Relaxed crystal structures

BiGa2S4 (P4/nnc), relaxed in r2SCANh:
{"group": "P4/nnc", "origin": 2, "cell": {"a": 7.586, "c": 12.095}, "sites": [["Bi", "4e", 0.25, 0.25, 0.1202], ["Ga", "4c", 0.25, 0.75, 0.75], ["Ga", "4d", 0.25, 0.75, 0], ["S", "16k", 0.0889, 0.5911, 0.6252]]}

Bi7Ga16TaS32 (I4), relaxed in r2SCANh:
{"group": "I4", "cell": {"a": 10.657, "c": 24.299}, "sites": [["Bi", "2a", 0, 0, 0], ["Bi", "2a", 0, 0, 0.1289], ["Bi", "2a", 0, 0, 0.5003], ["Bi", "4b", 0, 0.5, 0.2496], ["Bi", "4b", 0, 0.5, 0.3787], ["Ga", "8c", 0.2385, 0.2531, 0.5621], ["Ga", "8c", 0.2411, 0.2472, 0.6889], ["Ga", "8c", 0.2475, 0.2481, 0.8136], ["Ga", "8c", 0.2482, 0.2511, 0.4382], ["Ta", "2a", 0, 0, 0.6199], ["S", "8c", 0.0842, 0.2488, 0.7525], ["S", "8c", 0.084, 0.2562, 0.4982], ["S", "8c", 0.0876, 0.7513, 0.8758], ["S", "8c", 0.0891, 0.7805, 0.6245], ["S", "8c", 0.0907, 0.7498, 0.3753], ["S", "8c", 0.0918, 0.7484, 0.1267], ["S", "8c", 0.0945, 0.2495, 0.0028], ["S", "8c", 0.0946, 0.2524, 0.2497]]}

Bi8Ga16WS31 (P1), relaxed in r2SCANh:
{"group": "P1", "cell": {"a": 10.747, "b": 14.396, "c": 14.143, "alpha": 63.93, "beta": 68.09, "gamma": 112.42}, "sites": [["Bi", "1a", 0.25, 0.3101, 0.8101], ["Bi", "1a", 0.7404, 0.1823, 0.7008], ["Bi", "1a", 0.249, 0.4394, 0.9398], ["Bi", "1a", 0.7253, 0.0439, 0.5799], ["Bi", "1a", 0.2524, 0.8126, 0.3132], ["Bi", "1a", 0.7506, 0.702, 0.1901], ["Bi", "1a", 0.2488, 0.9308, 0.4552], ["Bi", "1a", 0.7584, 0.5723, 0.0623], ["Ga", "1a", 0.2176, 0.8469, 0.9071], ["Ga", "1a", 0.7519, 0.6248, 0.6253], ["Ga", "1a", 0.7561, 0.8804, 0.8745], ["Ga", "1a", 0.2466, 0.6232, 0.6332], ["Ga", "1a", 0.2473, 0.5013, 0.5018], ["Ga", "1a", 0.7542, 0.497, 0.5027], ["Ga", "1a", 0.218, 0.706, 0.8073], ["Ga", "1a", 0.7499, 0.7484, 0.7517], ["Ga", "1a", 0.2488, 0.3717, 0.382], ["Ga", "1a", 0.7507, 0.1251, 0.128], ["Ga", "1a", 0.7225, 0.364, 0.3864], ["Ga", "1a", 0.2451, 0.1221, 0.1333], ["Ga", "1a", 0.2493, 0.0035, 0.0019], ["Ga", "1a", 0.7488, 0.0013, 0.0037], ["Ga", "1a", 0.2507, 0.2447, 0.2583], ["Ga", "1a", 0.7441, 0.2567, 0.2428], ["W", "1a", 0.0486, 0.5876, 1.0696], ["S", "1a", 0.9154, 0.8468, 0.5278], ["S", "1a", 0.9092, 0.8144, 0.8146], ["S", "1a", 0.0886, 0.6816, 0.7027], ["S", "1a", 0.3984, 0.9496, 0.676], ["S", "1a", 0.586, 0.5265, 0.8514], ["S", "1a", 0.5913, 0.8149, 0.8133], ["S", "1a", 0.4131, 0.6818, 0.6917], ["S", "1a", 0.0909, 0.9443, 0.9376], ["S", "1a", 0.9102, 0.5602, 0.567], ["S", "1a", 0.9102, 0.1006, 0.7775], ["S", "1a", 0.0883, 0.4014, 0.7274], ["S", "1a", 0.4081, 0.9401, 0.9456], ["S", "1a", 0.5988, 0.5638, 0.5573], ["S", "1a", 0.5887, 0.7788, 0.1008], ["S", "1a", 0.4072, 0.7231, 0.4059], ["S", "1a", 0.089, 0.151, 0.4809], ["S", "1a", 0.9087, 0.3493, 0.0204], ["S", "1a", 0.9315, 0.3528, 0.2764], ["S", "1a", 0.0885, 0.1847, 0.1962], ["S", "1a", 0.419, 0.472, 0.1539], ["S", "1a", 0.5953, 0.0321, 0.3518], ["S", "1a", 0.5667, 0.3006, 0.3233], ["S", "1a", 0.4067, 0.1814, 0.1957], ["S", "1a", 0.0918, 0.4373, 0.4365], ["S", "1a", 0.9092, 0.0626, 0.0667], ["S", "1a", 0.9077, 0.595, 0.2694], ["S", "1a", 0.0874, 0.9009, 0.2291], ["S", "1a", 0.4094, 0.4402, 0.4419], ["S", "1a", 0.5908, 0.0637, 0.065], ["S", "1a", 0.5838, 0.2736, 0.605], ["S", "1a", 0.4076, 0.2248, 0.9055]]}

Bi8Ga16MoS31 (P1), relaxed in r2SCANh:
{"group": "P1", "cell": {"a": 10.733, "b": 14.367, "c": 14.158, "alpha": 63.91, "beta": 68.08, "gamma": 112.34}, "sites": [["Bi", "1a", 0.25, 0.3101, 0.8101], ["Bi", "1a", 0.7399, 0.1825, 0.7006], ["Bi", "1a", 0.2506, 0.4404, 0.9388], ["Bi", "1a", 0.7276, 0.0465, 0.5773], ["Bi", "1a", 0.2513, 0.8116, 0.3138], ["Bi", "1a", 0.7508, 0.6993, 0.1909], ["Bi", "1a", 0.2479, 0.9306, 0.4549], ["Bi", "1a", 0.7538, 0.5673, 0.0645], ["Ga", "1a", 0.2197, 0.8494, 0.9023], ["Ga", "1a", 0.7514, 0.6248, 0.6258], ["Ga", "1a", 0.7534, 0.8784, 0.8763], ["Ga", "1a", 0.2475, 0.6237, 0.6325], ["Ga", "1a", 0.2473, 0.5008, 0.5024], ["Ga", "1a", 0.7534, 0.4971, 0.5034], ["Ga", "1a", 0.2215, 0.7102, 0.803], ["Ga", "1a", 0.7484, 0.748, 0.7526], ["Ga", "1a", 0.2485, 0.3707, 0.3834], ["Ga", "1a", 0.7502, 0.1255, 0.1278], ["Ga", "1a", 0.725, 0.3637, 0.3873], ["Ga", "1a", 0.2455, 0.1221, 0.1326], ["Ga", "1a", 0.2482, 0.0019, 0.0024], ["Ga", "1a", 0.7486, 0.0008, 0.004], ["Ga", "1a", 0.2507, 0.2443, 0.2583], ["Ga", "1a", 0.7422, 0.2524, 0.2479], ["Mo", "1a", 0.0623, 0.5907, 1.0666], ["S", "1a", 0.9138, 0.8468, 0.5287], ["S", "1a", 0.9067, 0.8123, 0.8166], ["S", "1a", 0.0888, 0.6821, 0.7019], ["S", "1a", 0.4008, 0.9541, 0.6712], ["S", "1a", 0.5859, 0.5258, 0.8519], ["S", "1a", 0.5891, 0.8136, 0.8147], ["S", "1a", 0.4149, 0.683, 0.6902], ["S", "1a", 0.0893, 0.9429, 0.9381], ["S", "1a", 0.9099, 0.5601, 0.5676], ["S", "1a", 0.9089, 0.0993, 0.7784], ["S", "1a", 0.088, 0.4014, 0.7278], ["S", "1a", 0.4074, 0.9387, 0.9447], ["S", "1a", 0.5976, 0.5639, 0.5584], ["S", "1a", 0.5884, 0.7777, 0.102], ["S", "1a", 0.4073, 0.723, 0.406], ["S", "1a", 0.089, 0.1504, 0.4805], ["S", "1a", 0.908, 0.3492, 0.0238], ["S", "1a", 0.9221, 0.3393, 0.2894], ["S", "1a", 0.0895, 0.1857, 0.1951], ["S", "1a", 0.4204, 0.472, 0.1547], ["S", "1a", 0.5926, 0.0289, 0.3526], ["S", "1a", 0.5697, 0.3023, 0.3226], ["S", "1a", 0.4073, 0.1815, 0.1951], ["S", "1a", 0.0917, 0.4368, 0.4372], ["S", "1a", 0.9095, 0.0631, 0.0663], ["S", "1a", 0.9078, 0.5938, 0.2726], ["S", "1a", 0.0868, 0.9004, 0.2289], ["S", "1a", 0.409, 0.4389, 0.4433], ["S", "1a", 0.5904, 0.0636, 0.0649], ["S", "1a", 0.5823, 0.2733, 0.6062], ["S", "1a", 0.4072, 0.2238, 0.9057]]}

Bi7Ga16NbS32 (I4), relaxed in r2SCANh:
{"group": "I4", "cell": {"a": 10.66, "c": 24.286}, "sites": [["Bi", "2a", 0, 0, 0], ["Bi", "2a", 0, 0, 0.129], ["Bi", "2a", 0, 0, 0.5002], ["Bi", "4b", 0, 0.5, 0.2495], ["Bi", "4b", 0, 0.5, 0.3787], ["Ga", "8c", 0.2395, 0.2525, 0.5624], ["Ga", "8c", 0.2422, 0.2475, 0.6889], ["Ga", "8c", 0.2478, 0.2482, 0.8137], ["Ga", "8c", 0.2483, 0.2508, 0.4383], ["Nb", "2a", 0, 0, 0.6221], ["S", "8c", 0.0844, 0.2551, 0.4986], ["S", "8c", 0.0848, 0.2488, 0.7524], ["S", "8c", 0.0878, 0.7511, 0.876], ["S", "8c", 0.0891, 0.7773, 0.6248], ["S", "8c", 0.0905, 0.7499, 0.3754], ["S", "8c", 0.0915, 0.7485, 0.1267], ["S", "8c", 0.0942, 0.2496, 0.0027], ["S", "8c", 0.0941, 0.2521, 0.2499]]}

Bi8Ga16TeS31 (P1), relaxed in r2SCANh:
{"group": "P1", "cell": {"a": 10.724, "b": 14.33, "c": 14.32, "alpha": 64.07, "beta": 68.24, "gamma": 111.94}, "sites": [["Bi", "1a", 0.25, 0.3101, 0.8101], ["Bi", "1a", 0.7553, 0.1933, 0.6885], ["Bi", "1a", 0.2527, 0.4414, 0.9369], ["Bi", "1a", 0.7527, 0.0621, 0.5605], ["Bi", "1a", 0.25, 0.8111, 0.3096], ["Bi", "1a", 0.7494, 0.6895, 0.1902], ["Bi", "1a", 0.2506, 0.94, 0.4394], ["Bi", "1a", 0.7446, 0.5566, 0.0649], ["Ga", "1a", 0.2611, 0.886, 0.8699], ["Ga", "1a", 0.7498, 0.6247, 0.6262], ["Ga", "1a", 0.7533, 0.8755, 0.8748], ["Ga", "1a", 0.2564, 0.6275, 0.6201], ["Ga", "1a", 0.2522, 0.5022, 0.497], ["Ga", "1a", 0.7473, 0.4975, 0.5041], ["Ga", "1a", 0.264, 0.7545, 0.7412], ["Ga", "1a", 0.7513, 0.7497, 0.7511], ["Ga", "1a", 0.2497, 0.3777, 0.3719], ["Ga", "1a", 0.7492, 0.1222, 0.1276], ["Ga", "1a", 0.7416, 0.3702, 0.3811], ["Ga", "1a", 0.2503, 0.1271, 0.125], ["Ga", "1a", 0.2531, 0.0049, -0.0014], ["Ga", "1a", 0.7503, -0.0005, 0.0007], ["Ga", "1a", 0.2481, 0.2515, 0.2498], ["Ga", "1a", 0.7457, 0.2467, 0.2532], ["Te", "1a", 0.093, 0.6319, 0.9955], ["S", "1a", 0.9104, 0.8455, 0.5301], ["S", "1a", 0.9083, 0.8085, 0.8171], ["S", "1a", 0.1005, 0.693, 0.6805], ["S", "1a", 0.413, 0.9736, 0.6522], ["S", "1a", 0.5894, 0.5284, 0.8471], ["S", "1a", 0.5959, 0.816, 0.81], ["S", "1a", 0.4195, 0.6887, 0.6803], ["S", "1a", 0.0917, 0.9392, 0.9383], ["S", "1a", 0.9126, 0.5655, 0.5611], ["S", "1a", 0.909, 0.0963, 0.7795], ["S", "1a", 0.096, 0.4063, 0.7179], ["S", "1a", 0.4218, 0.9501, 0.9312], ["S", "1a", 0.5863, 0.5585, 0.5673], ["S", "1a", 0.5939, 0.7788, 0.0956], ["S", "1a", 0.4107, 0.7235, 0.3998], ["S", "1a", 0.0905, 0.1556, 0.471], ["S", "1a", 0.9073, 0.3425, 0.0318], ["S", "1a", 0.9013, 0.3072, 0.3197], ["S", "1a", 0.0925, 0.1921, 0.1831], ["S", "1a", 0.4031, 0.4721, 0.153], ["S", "1a", 0.5881, 0.0261, 0.3484], ["S", "1a", 0.5862, 0.3104, 0.3147], ["S", "1a", 0.406, 0.1865, 0.1906], ["S", "1a", 0.0897, 0.4385, 0.4368], ["S", "1a", 0.9127, 0.0643, 0.0609], ["S", "1a", 0.9008, 0.5917, 0.2843], ["S", "1a", 0.0944, 0.9066, 0.2201], ["S", "1a", 0.4142, 0.4423, 0.4312], ["S", "1a", 0.5873, 0.0587, 0.0669], ["S", "1a", 0.5895, 0.2761, 0.6008], ["S", "1a", 0.409, 0.2252, 0.9037]]}

Bi8Ga16SeS31 (P1), relaxed in r2SCANh:
{"group": "P1", "cell": {"a": 10.729, "b": 14.295, "c": 14.293, "alpha": 64.13, "beta": 68.04, "gamma": 112.03}, "sites": [["Bi", "1a", 0.25, 0.3101, 0.8101], ["Bi", "1a", 0.7518, 0.1912, 0.6892], ["Bi", "1a", 0.2508, 0.4405, 0.9388], ["Bi", "1a", 0.751, 0.0609, 0.56], ["Bi", "1a", 0.25, 0.8105, 0.3099], ["Bi", "1a", 0.7497, 0.6898, 0.1899], ["Bi", "1a", 0.2503, 0.94, 0.4396], ["Bi", "1a", 0.7478, 0.5589, 0.0616], ["Ga", "1a", 0.2538, 0.8784, 0.8737], ["Ga", "1a", 0.75, 0.6249, 0.6253], ["Ga", "1a", 0.7513, 0.8754, 0.8746], ["Ga", "1a", 0.2521, 0.6257, 0.6232], ["Ga", "1a", 0.2507, 0.5006, 0.4989], ["Ga", "1a", 0.7492, 0.4993, 0.5011], ["Ga", "1a", 0.2549, 0.7513, 0.7468], ["Ga", "1a", 0.7506, 0.7501, 0.7501], ["Ga", "1a", 0.2497, 0.3759, 0.3739], ["Ga", "1a", 0.7498, 0.124, 0.1258], ["Ga", "1a", 0.7476, 0.3738, 0.3765], ["Ga", "1a", 0.2501, 0.1257, 0.1249], ["Ga", "1a", 0.251, 0.0015, -0.0004], ["Ga", "1a", 0.7502, -0.0001, 0], ["Ga", "1a", 0.2491, 0.2505, 0.2499], ["Ga", "1a", 0.7489, 0.2492, 0.2506], ["Se", "1a", 0.0891, 0.6428, 0.9826], ["S", "1a", 0.9111, 0.8469, 0.528], ["S", "1a", 0.9089, 0.8108, 0.8145], ["S", "1a", 0.0943, 0.6898, 0.6843], ["S", "1a", 0.4111, 0.9724, 0.653], ["S", "1a", 0.5891, 0.5278, 0.8472], ["S", "1a", 0.5929, 0.8147, 0.8107], ["S", "1a", 0.4128, 0.6871, 0.6853], ["S", "1a", 0.0899, 0.9371, 0.9385], ["S", "1a", 0.9115, 0.5643, 0.5613], ["S", "1a", 0.9091, 0.0972, 0.7778], ["S", "1a", 0.0926, 0.4036, 0.721], ["S", "1a", 0.4147, 0.9423, 0.9348], ["S", "1a", 0.5881, 0.5606, 0.5647], ["S", "1a", 0.5921, 0.7779, 0.0966], ["S", "1a", 0.4095, 0.7229, 0.4015], ["S", "1a", 0.089, 0.1534, 0.4722], ["S", "1a", 0.9101, 0.3458, 0.0285], ["S", "1a", 0.9068, 0.3106, 0.3151], ["S", "1a", 0.0914, 0.1895, 0.1852], ["S", "1a", 0.408, 0.4724, 0.1527], ["S", "1a", 0.5887, 0.0271, 0.3476], ["S", "1a", 0.5896, 0.3127, 0.3124], ["S", "1a", 0.4079, 0.1865, 0.1891], ["S", "1a", 0.0892, 0.4371, 0.4378], ["S", "1a", 0.9115, 0.0638, 0.0613], ["S", "1a", 0.9064, 0.5958, 0.2793], ["S", "1a", 0.0921, 0.9039, 0.2219], ["S", "1a", 0.4119, 0.4395, 0.4346], ["S", "1a", 0.5886, 0.0607, 0.0646], ["S", "1a", 0.5907, 0.277, 0.5982], ["S", "1a", 0.4089, 0.2235, 0.9029]]}

Bi7Ga16PS32 (I4), relaxed in r2SCANh:
{"group": "I4", "cell": {"a": 10.638, "c": 24.187}, "sites": [["Bi", "2a", 0, 0, 0], ["Bi", "2a", 0, 0, 0.1299], ["Bi", "2a", 0, 0, 0.5043], ["Bi", "4b", 0, 0.5, 0.2484], ["Bi", "4b", 0, 0.5, 0.3782], ["Ga", "8c", 0.2388, 0.2443, 0.6878], ["Ga", "8c", 0.2428, 0.2504, 0.5631], ["Ga", "8c", 0.2479, 0.2488, 0.813], ["Ga", "8c", 0.2486, 0.2491, 0.4382], ["P", "2a", 0, 0, 0.6214], ["S", "8c", 0.0834, 0.248, 0.7524], ["S", "8c", 0.0844, 0.2527, 0.4996], ["S", "8c", 0.0854, 0.775, 0.6236], ["S", "8c", 0.089, 0.7511, 0.3749], ["S", "8c", 0.0889, 0.751, 0.8761], ["S", "8c", 0.0913, 0.748, 0.1265], ["S", "8c", 0.0928, 0.2509, 0.0022], ["S", "8c", 0.0951, 0.2522, 0.2486]]}

Bi7Ga16AsS32 (I4), relaxed in r2SCANh:
{"group": "I4", "cell": {"a": 10.661, "c": 24.191}, "sites": [["Bi", "2a", 0, 0, 0], ["Bi", "2a", 0, 0, 0.1298], ["Bi", "2a", 0, 0, 0.5022], ["Bi", "4b", 0, 0.5, 0.2488], ["Bi", "4b", 0, 0.5, 0.3786], ["Ga", "8c", 0.2418, 0.2458, 0.6884], ["Ga", "8c", 0.2449, 0.2502, 0.5636], ["Ga", "8c", 0.2491, 0.2494, 0.4386], ["Ga", "8c", 0.2486, 0.2492, 0.8135], ["As", "2a", 0, 0, 0.6226], ["S", "8c", 0.0852, 0.2489, 0.7525], ["S", "8c", 0.086, 0.2516, 0.5004], ["S", "8c", 0.0865, 0.768, 0.6246], ["S", "8c", 0.0891, 0.7504, 0.8764], ["S", "8c", 0.0893, 0.7506, 0.3756], ["S", "8c", 0.091, 0.7488, 0.1266], ["S", "8c", 0.092, 0.2504, 0.0022], ["S", "8c", 0.0936, 0.2519, 0.2496]]}
